Relaxed crystal structures

InNb2S4 (Imm2), relaxed in r2SCAN:
{"group": "Imm2", "cell": {"a": 3.37, "b": 15.849, "c": 5.825}, "sites": [["In", "2a", 0, 0, 0], ["Nb", "4d", 0, 0.2507, 0.0295], ["S", "4d", 0, 0.1521, 0.6967], ["S", "4d", 0, 0.3472, 0.6956]]}

KNb2S4 (Imm2), relaxed in r2SCAN:
{"group": "Imm2", "cell": {"a": 3.416, "b": 16.051, "c": 5.827}, "sites": [["K", "2a", 0, 0, 0], ["Nb", "4d", 0, 0.2503, -0.0049], ["S", "4d", 0, 0.1542, 0.66], ["S", "4d", 0, 0.3457, 0.6613]]}

NaNb2O4 (Imm2), relaxed in r2SCAN:
{"group": "Imm2", "cell": {"a": 2.96, "b": 12.041, "c": 5.075}, "sites": [["Na", "2a", 0, 0, 0], ["Nb", "4d", 0, 0.2551, -0.0028], ["O", "4d", 0, 0.1483, 0.673], ["O", "4d", 0, 0.3522, 0.6534]]}
